Relaxed structures from a DFT study of interstitial O in amorphous InGaZnO4 of low density (5.24 g/cm³)

They can include metastable forms and reference structures, such as a clean host or a free molecule. Learned potentials proposed many of the starting structures, and made any amorphous part.

A periodic cell (24 Ga, 24 In, 97 O and 24 Zn atoms, charge -2), relaxed in r2SCAN:
169
Lattice="13.4327 0 0 0 13.4327 0 0 0 13.4327" pbc="T T T"
O 3.845 6.346 0.093
O 1.66 2.619 0.329
Zn 7.207 12.446 0.428
Ga 3.428 2.071 0.591
Zn 7.277 3.874 0.591
O 13.277 5.033 0.729
In 5.745 7.056 0.68
O 12.888 9.905 0.718
O 9.832 8.311 0.828
In 1.593 9.86 0.811
In 9.656 6.255 0.93
Ga 8.462 9.428 1.247
In 4.229 12.625 1.385
Ga 0.918 3.811 1.538
O 3.345 10.681 1.475
O 7.186 8.166 1.685
O 8.25 5.149 1.793
Zn 2.952 6.505 1.787
In 13.159 6.88 1.8
O 4.216 1.365 2.077
O 1.568 7.905 2.072
O 6.411 13.113 2.077
O 6.996 2.814 2.228
O 2.348 4.704 2.259
O 11.138 6.125 2.431
Ga 12.521 10.212 2.524
O 8.485 10.681 2.573
Ga 5.935 1.464 2.695
O 13.167 2.994 2.696
O 4.687 7.344 2.659
O 5.635 10.319 2.877
O 0.867 10.607 2.971
O 12.279 8.453 3.119
Ga 6.078 8.556 3.088
Zn 11.984 4.48 3.344
Ga 3.837 10.528 3.254
O 11.316 11.204 3.445
In 8.219 4.01 3.508
O 3.506 12.371 3.486
O 10.302 3.568 3.567
In 6.957 11.769 3.611
Ga 10.889 7.387 3.801
Zn 1.362 8.81 3.786
O 0.053 5.753 3.855
O 9.217 8.122 3.901
O 0.14 0.167 3.983
Zn 1.492 12.199 3.992
Zn 1.781 4.692 4.115
Ga 0.124 1.997 4.207
In 9.664 10.187 4.285
O 3.311 9.265 4.428
O 5.894 1.012 4.469
Zn 11.942 12.703 4.542
Ga 10.327 2.26 4.831
O 1.621 2.852 4.814
O 7.131 5.247 4.757
O 6.267 8.13 4.84
O 10.364 0.397 4.995
Zn 7.9 7.053 4.999
In 4.297 7.403 4.98
O 8.462 2.536 5.078
O 3.249 5.64 5.098
Zn 4.35 13.155 5.091
O 8.398 11.625 5.168
O 5.695 11.78 5.343
O 12.114 2.533 5.374
O 11.245 6.867 5.522
O 1.024 8.487 5.593
Ga 7.008 1.685 5.756
In 13.273 6.859 5.795
O 2.093 11.612 5.771
O 10.316 9.628 6.194
O 12.375 11.82 6.274
Zn 2.083 1.901 6.41
Zn 6.513 4.782 6.441
In 2.585 9.697 6.542
Ga 7.1 11.897 6.488
Ga 9.548 0.174 6.632
O 3.709 0.666 6.616
O 7.682 0.279 6.773
O 6.034 2.85 6.799
O 8.528 6.829 6.778
O 0.566 5.295 6.878
Zn 10.175 7.808 6.917
O 0.563 0.912 7.016
In 2.623 5.13 6.976
O 3.793 8.024 6.951
Ga 11.072 10.935 7.171
In 0.73 12.25 7.169
O 10.083 1.836 7.415
In 12.366 2.108 7.415
O 3.105 3.222 7.463
Ga 4.54 2.112 7.577
O 10.074 12.342 7.84
O 6.058 5.621 8.067
O 12.718 7.55 8.139
O 1.091 10.076 8.074
O 7.092 11.126 8.075
O 3.836 11.008 8.226
Zn 3.508 12.949 8.347
In 7.537 7.144 8.533
O 12.906 3.649 8.691
O 2.5 6.094 8.749
O 11.569 10.124 8.761
In 13.388 5.718 8.907
O 9.484 8.1 8.938
Ga 13.155 9.143 8.894
Zn 5.53 10.262 8.928
Ga 9.174 2.063 9.014
In 4.205 7.385 8.951
O 4.363 1.114 9.111
O 6.031 8.392 9.111
O 1.586 12.584 9.054
O 12.038 1.265 9.38
Zn 6.767 4.351 9.43
O 7.525 2.587 9.537
Zn 7.895 12.043 9.515
Zn 10.764 13.034 9.666
In 2.337 10.621 9.802
Zn 0.145 0.179 9.925
O 8.921 0.33 9.861
Ga 10.195 9.54 9.876
Ga 11.919 3.109 10.148
O 8.274 5.667 10.085
O 11.681 5.398 10.222
O 10.104 3.045 10.284
O 3.462 8.963 10.266
O 5.19 4.008 10.412
O 9.269 11.004 10.45
Zn 2.465 5.239 10.494
In 10.089 6.659 10.504
O 6.234 11.263 10.633
O 12.252 12.337 10.588
O 0.285 9.54 10.66
In 4.347 2.219 10.869
O 0.732 6.104 10.945
O 3.989 6.468 10.93
O 2.479 3.382 11.002
O 3.374 12.145 11.029
O 10.805 8.485 11.237
O 1.149 0.849 11.446
In 7.761 1.313 11.428
Zn 8.98 4.229 11.448
O 5.757 0.744 11.505
Ga 5.123 12.473 11.491
O 12.874 3.305 11.734
Zn 0.621 7.9 11.767
Ga 3.694 8.033 11.943
Ga 1.123 2.609 11.95
In 12.744 11.04 12.058
In 4.785 4.941 12.216
In 12.488 5.4 12.243
Ga 2.128 12.925 12.174
Zn 6.224 10.109 12.274
Ga 9.282 11.44 12.254
O 10.195 5.548 12.474
O 8.104 2.965 12.554
O 8.48 13.073 12.608
O 5.316 8.547 12.674
O 2.136 8.552 12.734
O 1.163 11.541 12.815
O 4.544 2.969 12.939
O 10.853 10.875 12.902
O 6.568 5.46 13.113
O 12.639 7.372 13.134
Zn 11.303 8.858 13.141
O 7.952 10.459 13.206
O 5.451 11.843 13.223
O 3.228 0.314 13.361

A periodic cell (24 Ga, 24 In, 97 O and 24 Zn atoms, charge -2), relaxed in HSE06:
169
Lattice="13.4327 0 0 0 13.4327 0 0 0 13.4327" pbc="T T T"
O 3.831 6.361 0.082
O 1.671 2.624 0.314
Zn 7.207 12.446 0.445
Ga 3.431 2.061 0.584
Zn 7.286 3.87 0.589
O 13.275 5.028 0.715
In 5.721 7.068 0.673
O 12.885 9.895 0.711
O 9.812 8.292 0.828
In 1.586 9.865 0.804
In 9.669 6.244 0.937
Ga 8.449 9.409 1.254
In 4.224 12.623 1.397
Ga 0.915 3.805 1.518
O 3.331 10.689 1.482
O 7.164 8.159 1.684
O 8.283 5.124 1.783
Zn 2.946 6.5 1.782
In 13.155 6.872 1.778
O 4.238 1.359 2.06
O 1.547 7.89 2.054
O 6.414 13.091 2.104
O 7.01 2.796 2.227
O 2.342 4.694 2.241
O 11.146 6.122 2.428
Ga 12.516 10.201 2.509
O 8.486 10.655 2.58
Ga 5.948 1.453 2.694
O 13.172 2.974 2.669
O 4.673 7.332 2.65
O 5.623 10.289 2.907
O 0.857 10.6 2.954
O 12.284 8.44 3.099
Ga 6.059 8.524 3.091
Zn 11.981 4.456 3.301
Ga 3.828 10.52 3.253
O 11.316 11.181 3.444
O 10.306 3.522 3.517
In 8.239 3.988 3.487
O 3.506 12.362 3.49
In 6.961 11.725 3.61
O 0.054 5.725 3.847
Ga 10.901 7.383 3.797
Zn 1.337 8.803 3.763
O 9.237 8.123 3.906
O 0.134 0.159 3.975
Zn 1.488 12.191 3.978
Zn 1.802 4.675 4.096
Ga 0.116 1.986 4.186
In 9.673 10.174 4.29
O 3.28 9.255 4.41
O 5.888 1.044 4.47
Zn 11.941 12.684 4.541
Ga 10.335 2.235 4.793
O 1.609 2.839 4.791
O 7.209 5.222 4.761
O 6.246 8.079 4.833
O 10.37 0.385 5.008
Zn 7.913 7.048 5.012
In 4.271 7.424 5.001
O 8.484 2.523 5.069
O 3.216 5.675 5.114
Zn 4.38 13.171 5.076
O 8.395 11.587 5.155
O 5.722 11.8 5.338
O 12.109 2.519 5.359
O 11.262 6.865 5.512
O 0.995 8.454 5.569
Ga 7.029 1.677 5.744
In 13.278 6.812 5.754
O 2.052 11.58 5.769
O 10.338 9.639 6.195
O 12.381 11.828 6.292
Zn 2.086 1.9 6.386
Zn 6.584 4.74 6.438
In 2.506 9.668 6.519
Ga 7.126 11.897 6.481
O 3.707 0.668 6.603
Ga 9.568 0.195 6.652
O 7.706 0.273 6.75
O 6.054 2.825 6.793
O 8.553 6.877 6.788
O 0.565 5.33 6.929
Zn 10.211 7.821 6.927
O 3.781 8.081 6.949
O 0.556 0.931 7.009
In 2.611 5.131 6.982
Ga 11.077 10.942 7.182
In 0.732 12.278 7.158
O 10.091 1.84 7.444
In 12.361 2.122 7.401
O 3.117 3.23 7.411
Ga 4.542 2.117 7.548
O 10.09 12.354 7.844
O 6.15 5.591 8.053
O 1.095 10.062 8.097
O 7.107 11.15 8.075
O 12.675 7.577 8.167
O 3.859 11.048 8.256
Zn 3.518 12.975 8.347
In 7.551 7.138 8.534
O 12.821 3.68 8.667
O 2.591 6.107 8.725
O 11.553 10.137 8.78
In 13.295 5.74 8.912
Ga 13.141 9.159 8.921
Zn 5.553 10.276 8.914
Ga 9.185 2.061 9.04
In 4.192 7.439 8.96
O 9.466 8.108 8.973
O 1.583 12.584 9.033
O 4.355 1.154 9.096
O 6.03 8.388 9.073
O 12.068 1.263 9.365
Zn 6.792 4.362 9.463
Zn 7.894 12.042 9.539
O 7.546 2.59 9.565
Zn 10.771 13.037 9.672
In 2.369 10.643 9.774
Zn 0.158 0.169 9.944
O 8.925 0.335 9.881
Ga 10.181 9.547 9.892
Ga 11.933 3.061 10.148
O 8.282 5.682 10.123
O 11.648 5.438 10.248
O 10.129 3.022 10.31
O 3.443 8.976 10.278
O 5.206 4.029 10.435
Zn 2.46 5.266 10.464
In 10.064 6.684 10.543
O 9.264 11.008 10.478
O 6.223 11.275 10.646
O 12.25 12.359 10.621
O 0.248 9.551 10.684
In 4.359 2.248 10.848
O 0.716 6.114 10.901
O 3.983 6.485 10.939
O 2.485 3.4 10.978
O 3.358 12.147 11.055
O 10.769 8.499 11.263
O 1.171 0.856 11.448
In 7.754 1.312 11.437
O 5.749 0.751 11.479
Zn 9.026 4.212 11.469
Ga 5.111 12.483 11.499
O 12.9 3.316 11.708
Zn 0.61 7.905 11.765
Ga 1.147 2.618 11.936
Ga 3.683 8.037 11.953
In 12.736 11.049 12.068
In 4.766 4.951 12.223
In 12.486 5.4 12.23
Ga 2.116 12.923 12.2
Zn 6.22 10.124 12.29
Ga 9.282 11.446 12.278
O 10.205 5.545 12.495
O 8.112 2.953 12.556
O 8.474 13.077 12.622
O 2.124 8.565 12.733
O 5.305 8.559 12.677
O 1.134 11.56 12.848
O 4.514 2.97 12.917
O 10.856 10.888 12.913
O 12.632 7.358 13.129
O 6.523 5.452 13.153
Zn 11.292 8.856 13.153
O 7.951 10.461 13.225
O 5.446 11.868 13.232
O 3.207 0.299 13.395

A periodic cell (24 Ga, 24 In, 96 O and 24 Zn atoms), relaxed in r2SCAN:
168
Lattice="13.4327 0 0 0 13.4327 0 0 0 13.4327" pbc="T T T"
O 3.871 6.317 0.156
O 1.68 2.751 0.365
Zn 7.201 12.494 0.44
Ga 3.428 2.095 0.605
Zn 7.316 3.895 0.594
In 5.754 7.083 0.698
O 13.226 5.157 0.828
In 9.627 6.321 0.919
O 9.902 8.355 0.894
O 12.854 9.614 0.906
In 1.562 9.91 0.851
Ga 8.481 9.445 1.263
In 4.223 12.642 1.422
In 13.051 7.235 1.526
O 3.33 10.691 1.502
Ga 0.966 3.962 1.569
O 7.218 8.168 1.701
O 8.325 5.14 1.816
Zn 2.978 6.602 1.822
O 4.187 1.421 2.121
O 1.532 7.873 2.145
O 6.403 13.14 2.1
O 6.933 2.859 2.214
O 2.338 4.822 2.405
O 11.227 6.12 2.446
O 8.472 10.654 2.621
Ga 5.921 1.485 2.706
O 13.209 3.131 2.722
Zn 11.663 4.239 2.652
O 4.703 7.385 2.701
Ga 12.53 10.153 2.663
O 5.63 10.358 2.877
O 0.871 10.627 3.013
Ga 6.101 8.609 3.091
O 10.174 3.285 3.274
O 12.379 8.362 3.3
Ga 3.834 10.547 3.282
In 8.155 3.98 3.512
O 11.3 11.151 3.509
O 3.501 12.393 3.502
In 6.962 11.792 3.634
Zn 1.39 8.827 3.829
Ga 10.953 7.314 3.899
O 9.282 8.048 3.947
O 0.097 0.197 3.957
Zn 1.486 12.252 4.023
Zn 2.645 4.181 4.138
Ga 0.098 2.027 4.196
In 9.631 10.147 4.324
O 5.91 1.073 4.488
O 3.337 9.274 4.468
Zn 11.935 12.692 4.559
Ga 10.316 2.21 4.74
O 1.737 2.658 4.745
O 7.053 5.247 4.717
O 6.316 8.191 4.845
O 10.348 0.371 5
Zn 7.879 7.013 4.958
In 4.373 7.416 5.003
O 8.497 2.597 5.135
Zn 4.365 13.209 5.079
O 3.599 5.486 5.181
O 8.388 11.606 5.2
O 12.078 2.554 5.328
O 5.687 11.814 5.355
O 11.313 6.836 5.631
O 1.036 8.657 5.652
Ga 7.024 1.734 5.788
O 2.107 11.67 5.803
O 10.347 9.596 6.208
In 13.192 7.277 6.282
O 12.376 11.8 6.285
Zn 6.417 4.829 6.418
Zn 2.052 1.85 6.476
Ga 7.088 11.923 6.506
Ga 9.541 0.188 6.644
O 3.723 0.699 6.614
In 2.664 9.773 6.583
O 7.679 0.303 6.777
O 6.029 2.892 6.817
O 0.583 5.486 6.814
O 8.443 6.761 6.764
Zn 10.02 7.806 6.886
O 0.492 0.921 7.013
In 2.623 5.223 6.981
O 3.705 7.942 6.956
Ga 11.057 10.941 7.183
In 0.713 12.257 7.199
O 10.085 1.831 7.446
In 12.311 2.148 7.396
O 3.071 3.266 7.377
Ga 4.519 2.17 7.574
O 10.062 12.346 7.845
O 5.979 5.632 8.079
O 1.096 10.133 8.124
O 7.099 11.161 8.1
O 3.866 11.008 8.216
Zn 3.541 12.979 8.284
O 12.819 7.606 8.353
In 7.487 7.117 8.545
O 12.949 3.678 8.66
O 2.454 6.054 8.819
O 11.52 10.105 8.774
O 9.438 8.083 8.891
Ga 9.164 2.097 9.03
In 0.072 5.692 8.973
In 4.175 7.373 8.989
Ga 13.155 9.274 9.005
Zn 5.57 10.272 8.954
O 1.657 12.656 9.039
O 4.352 1.155 9.097
O 5.993 8.393 9.108
O 12.061 1.331 9.393
Zn 6.723 4.34 9.409
Zn 7.906 12.094 9.523
O 7.508 2.595 9.56
Zn 10.789 13.111 9.625
Ga 10.098 9.537 9.841
In 2.391 10.682 9.804
Zn 0.206 0.27 9.881
O 8.939 0.36 9.882
Ga 11.928 3.169 10.128
O 8.254 5.665 10.08
O 11.714 5.411 10.208
O 10.109 3.107 10.261
O 3.389 8.948 10.29
O 5.148 4.034 10.418
O 12.325 12.329 10.39
In 10.084 6.639 10.473
O 9.244 11.02 10.465
Zn 2.523 5.184 10.568
O 0.294 9.597 10.745
O 6.198 11.269 10.66
In 4.341 2.223 10.876
O 2.447 3.312 10.987
O 0.783 6.059 11.023
O 3.988 6.483 10.982
O 10.66 8.497 11.225
O 3.312 12.107 11.16
In 7.74 1.316 11.438
Zn 8.958 4.239 11.443
O 5.731 0.737 11.514
O 1.059 0.824 11.547
Ga 5.088 12.47 11.53
Zn 0.68 7.894 11.722
O 12.861 3.321 11.751
In 12.733 11.133 11.945
Ga 1.101 2.602 11.991
Ga 3.677 8.06 11.976
In 4.843 4.954 12.247
In 12.476 5.385 12.237
Zn 6.233 10.129 12.31
Ga 9.293 11.461 12.262
Ga 2.062 12.919 12.277
O 10.196 5.555 12.486
O 8.096 2.973 12.552
O 8.485 13.086 12.624
O 5.295 8.578 12.71
O 2.117 8.533 12.818
O 4.545 2.979 12.944
O 12.561 7.4 12.932
O 10.915 10.933 12.884
O 1.029 11.582 12.961
O 6.62 5.503 13.134
Zn 11.247 8.932 13.051
O 7.987 10.463 13.219
O 5.451 11.863 13.263
O 3.176 0.332 13.43
